Relaxed structures from a DFT study of Ti(NMe2)4 adsorbed on a free monolayer of MoS2, with one top S in 16 missing

They can include metastable forms and reference structures, such as a clean host or a free molecule. Learned potentials proposed many of the starting structures, and made any amorphous part.

A slab (C8H24Mo16N4S31Ti), relaxed in r2SCAN+rVV10 with the first atom held:
84
Lattice="12.6927 0 0 -6.3464 10.9922 0 0 0 27" pbc="T T F"
S 1.587 0.916 5.052
S 6.332 9.178 5.004
S 4.748 0.937 5.096
S 7.919 0.936 5.098
S 11.079 0.919 5.053
S -0.011 3.681 5.081
S 3.17 3.679 5.092
S 6.334 3.679 5.098
S 9.501 3.675 5.092
S -1.6 6.43 5.079
S 1.576 6.431 5.079
S 4.771 6.425 5.051
S 7.899 6.424 5.052
S -3.196 9.199 5.051
S -0.013 9.187 5.088
S 3.168 9.202 5.05
Mo -0.011 1.819 6.61
Mo 3.155 1.84 6.644
Mo 9.512 1.838 6.646
Mo -1.603 4.595 6.637
Mo 1.58 4.597 6.637
Mo 4.755 4.609 6.644
Mo 7.916 4.606 6.643
Mo -3.212 7.361 6.609
Mo -0.012 7.352 6.634
Mo 3.189 7.364 6.605
Mo 6.336 7.399 6.569
Mo -4.821 10.065 6.57
Mo -1.612 10.096 6.639
Mo 1.585 10.095 6.642
Mo 4.794 10.07 6.57
Mo 6.333 1.848 6.654
S 1.531 0.863 8.163
S 4.737 0.927 8.205
S 7.928 0.926 8.207
S 11.141 0.862 8.166
S -0.011 3.66 8.177
S 3.16 3.685 8.201
S 6.337 3.689 8.203
S 9.51 3.683 8.199
S -1.617 6.442 8.176
S 1.597 6.445 8.177
S 4.785 6.509 8.16
S 7.883 6.501 8.163
S -3.267 9.175 8.162
S -0.017 9.176 8.192
S 3.246 9.176 8.161
H 5.599 8.65 10.075
H 7.362 8.614 10.231
H 6.496 10.164 10.268
H 5.303 4.986 10.497
H 1.597 9.106 10.481
H 3.175 10.964 10.518
C 6.449 9.112 10.594
H 6.51 6.157 11.06
H 2.953 5.166 11.423
C 5.669 5.538 11.377
C 1.878 8.867 11.519
H 1.764 7.788 11.644
C 3.397 10.703 11.568
H 10.768 0.023 11.781
N 3.226 9.29 11.803
N 4.629 6.346 11.96
N 6.302 8.992 12.026
H 6.045 4.786 12.088
H 9.061 0.312 12.19
H 1.146 9.369 12.17
C 3.461 5.568 12.313
Ti 4.651 8.181 12.496
H -4.347 9.155 12.514
H -5.238 10.682 12.534
C -5.318 9.608 12.763
H 2.738 6.176 12.866
H 3.728 4.715 12.956
H 7.206 9.495 13.834
N 4.574 8.209 14.405
H 3.778 10.146 14.503
H 5.336 6.273 14.662
C 4.078 9.333 15.167
C 4.973 7.111 15.259
H 3.205 9.055 15.777
H 4.136 6.756 15.878
H 5.777 7.413 15.946
H 4.844 9.72 15.855

A slab (C8H24Mo16N4S31Ti), relaxed in r2SCAN+rVV10 with the first atom held:
84
Lattice="12.6927 0 0 -6.3464 10.9922 0 0 0 27" pbc="T T F"
S 1.587 0.916 5.052
S 4.767 6.423 5.048
S 6.334 9.178 5
S 4.753 0.933 5.1
S 7.918 0.933 5.106
S 11.078 0.916 5.057
S -0.014 3.68 5.081
S 3.168 3.678 5.089
S 6.334 3.678 5.102
S 9.499 3.677 5.094
S -1.6 6.431 5.082
S 1.576 6.432 5.081
S 7.902 6.422 5.051
S -3.193 9.199 5.055
S -0.01 9.189 5.097
S 3.168 9.201 5.056
Mo -0.012 1.819 6.612
Mo 3.156 1.839 6.639
Mo 9.512 1.841 6.648
Mo -1.604 4.596 6.639
Mo 1.578 4.596 6.636
Mo 4.753 4.608 6.644
Mo 7.914 4.607 6.646
Mo -3.212 7.362 6.611
Mo -0.011 7.351 6.639
Mo 3.19 7.362 6.61
Mo 6.332 7.397 6.562
Mo -4.822 10.068 6.57
Mo -1.612 10.095 6.648
Mo 4.797 10.063 6.572
Mo 6.333 1.85 6.661
Mo 1.589 10.094 6.653
S 1.534 0.867 8.162
S 4.735 0.929 8.209
S 7.93 0.932 8.21
S 11.138 0.862 8.166
S -0.012 3.66 8.178
S 3.155 3.679 8.192
S 6.331 3.696 8.211
S 9.509 3.685 8.202
S -1.619 6.442 8.178
S 1.597 6.442 8.179
S 4.791 6.509 8.162
S 7.879 6.505 8.162
S -3.274 9.175 8.166
S -0.014 9.172 8.201
S 3.255 9.169 8.17
H 6.392 9.932 9.683
H 6.346 8.226 10.138
H 4.196 4.93 10.456
C 6.5 9.234 10.528
H 1.428 10.056 10.46
H -5.149 9.316 10.875
H 3.009 10.73 10.896
H 6.462 5.731 10.96
H 2.805 5.776 11.143
C 2.148 10.184 11.283
H 12.003 0.633 11.367
C 3.81 5.414 11.365
H 0.774 7.822 11.492
N 5.557 9.53 11.575
N 4.669 6.495 11.777
N 2.556 8.914 11.823
C 6.046 6.075 11.922
H 1.65 10.808 12.043
H 3.738 4.632 12.137
C 5.761 10.846 12.138
H 6.675 6.9 12.273
C 1.443 8.128 12.31
Ti 4.289 8.289 12.305
H 6.149 5.247 12.639
H -5.927 10.952 12.574
H 1.798 7.219 12.807
H 11.377 0.06 12.924
H 0.841 8.689 13.041
N 4.324 8.42 14.229
H 3.05 10.086 14.274
H 5.563 6.759 14.56
C 3.63 9.459 14.954
C 5.052 7.545 15.118
H 4.328 10.109 15.504
H 5.808 8.095 15.699
H 2.935 9.036 15.696
H 4.381 7.058 15.842

A slab (C8H24Mo16N4S31Ti), relaxed in r2SCAN+rVV10 with the first atom held:
84
Lattice="12.6927 0 0 -6.3464 10.9922 0 0 0 27" pbc="T T F"
S 1.587 0.916 5.052
S 6.331 9.181 5.006
S 4.746 0.934 5.098
S 7.917 0.934 5.098
S 11.076 0.916 5.053
S -0.015 3.68 5.079
S 3.165 3.677 5.088
S 6.331 3.68 5.093
S 9.498 3.677 5.089
S -1.602 6.431 5.08
S 1.572 6.432 5.08
S 4.767 6.429 5.052
S 7.895 6.429 5.051
S -3.195 9.2 5.054
S -0.015 9.189 5.094
S 3.164 9.201 5.055
Mo -0.015 1.817 6.607
Mo 3.153 1.84 6.643
Mo 9.51 1.84 6.643
Mo -1.606 4.595 6.636
Mo 1.576 4.595 6.635
Mo 4.752 4.609 6.639
Mo 7.911 4.608 6.639
Mo -3.215 7.361 6.608
Mo -0.015 7.352 6.638
Mo 3.185 7.361 6.609
Mo 6.331 7.403 6.571
Mo -4.82 10.067 6.573
Mo -1.614 10.096 6.646
Mo 1.583 10.096 6.647
Mo 4.79 10.067 6.573
Mo 6.331 1.853 6.651
S 1.525 0.863 8.165
S 4.738 0.933 8.204
S 7.924 0.933 8.204
S 11.139 0.863 8.165
S -0.015 3.656 8.178
S 3.158 3.686 8.194
S 6.331 3.695 8.203
S 9.505 3.685 8.195
S -1.622 6.44 8.176
S 1.591 6.44 8.176
S 4.783 6.501 8.162
S 7.879 6.501 8.161
S -3.274 9.172 8.165
S -0.016 9.176 8.201
S 3.243 9.174 8.167
H 6.339 9.822 10.148
H 3.153 0.184 10.376
H 9.543 0.273 10.389
H 5.408 8.346 10.448
H 7.184 8.297 10.452
H 2.204 2.484 10.625
H 10.576 2.553 10.637
C 6.312 8.9 10.747
C 9.871 0.064 11.422
C -3.536 10.968 11.405
H -3.768 9.903 11.473
H 3.718 9.985 11.503
C 1.953 2.189 11.657
C 10.799 2.248 11.673
N 1.665 0.779 11.75
N 11.042 0.83 11.769
H -1.026 2.824 12.005
H 1.098 2.792 11.971
H 3.667 0.186 12.065
H 9.018 0.312 12.074
N 6.317 9.206 12.161
H 2.809 2.47 12.291
H 9.94 2.553 12.29
Ti -0.001 0.089 12.431
H 5.392 7.431 12.819
H 7.161 7.393 12.824
C 6.29 8.04 13.004
H 6.293 8.339 14.053
N 0.008 0.376 14.319
H 2.1 0.328 14.478
H 10.619 0.511 14.512
C 1.218 0.451 15.11
C 11.516 0.55 15.131
H 1.302 1.418 15.629
H 11.527 1.515 15.66
H -5.105 10.66 15.882
H 5.091 10.756 15.897

A slab (C8H24Mo16N4S31Ti), relaxed in r2SCAN+rVV10 with the first atom held:
84
Lattice="12.6927 0 0 -6.3464 10.9922 0 0 0 27" pbc="T T F"
S 1.587 0.916 5.052
S 4.766 6.425 5.049
S 6.331 9.181 5
S 4.752 0.937 5.101
S 7.915 0.938 5.105
S 11.074 0.918 5.055
S -0.017 3.68 5.077
S 3.168 3.677 5.088
S 6.331 3.679 5.104
S 9.494 3.678 5.094
S -1.604 6.431 5.075
S 1.575 6.432 5.073
S 7.896 6.425 5.05
S -3.194 9.2 5.052
S -0.012 9.192 5.09
S 3.165 9.202 5.054
Mo -0.015 1.82 6.609
Mo 3.153 1.838 6.64
Mo 9.51 1.841 6.648
Mo -1.606 4.597 6.635
Mo 1.575 4.596 6.631
Mo 4.751 4.609 6.645
Mo 7.91 4.61 6.647
Mo -3.215 7.362 6.608
Mo -0.013 7.352 6.629
Mo 3.184 7.363 6.607
Mo 6.33 7.402 6.563
Mo -4.821 10.065 6.569
Mo -1.611 10.095 6.644
Mo 1.584 10.096 6.647
Mo 4.792 10.066 6.571
Mo 6.331 1.852 6.664
S 1.528 0.863 8.161
S 4.732 0.928 8.209
S 7.929 0.929 8.213
S 11.137 0.863 8.164
S -0.014 3.661 8.174
S 3.151 3.68 8.191
S 6.33 3.698 8.215
S 9.508 3.688 8.202
S -1.616 6.444 8.17
S 1.59 6.441 8.171
S 4.785 6.508 8.161
S 7.873 6.508 8.16
S -3.27 9.174 8.163
S -0.014 9.172 8.198
S 3.244 9.173 8.166
H 6.37 8.239 10.056
H -5.375 9.727 10.199
H 5.547 9.789 10.293
H 4.109 4.936 10.458
H -3.229 6.065 10.523
H 3.224 7.204 10.527
C 6.432 9.199 10.583
H -3.625 7.72 11.025
C -3.508 6.694 11.382
H 8.146 4.166 11.545
C 4.473 5.058 11.49
H 5.374 4.45 11.592
C 3.573 7.267 11.572
N 4.739 6.444 11.786
H 3.787 8.315 11.79
N 7.972 6.228 12.001
N 6.503 8.995 12.011
H -2.658 6.668 12.082
H 3.697 4.64 12.151
H 2.728 6.949 12.205
C 8.06 4.842 12.409
Ti 6.382 7.163 12.505
H -5.243 10.818 12.482
H 5.684 10.859 12.562
C 6.564 10.227 12.757
H 7.173 4.546 12.98
H 8.934 4.669 13.055
H 6.608 10.016 13.825
N 6.283 7.141 14.413
H 4.205 7.425 14.446
H 8.332 6.839 14.73
C 5.038 7.278 15.135
C 7.408 6.95 15.3
H 4.821 6.386 15.743
H 5.068 8.138 15.821
H 7.28 6.056 15.929
H 7.53 7.806 15.981
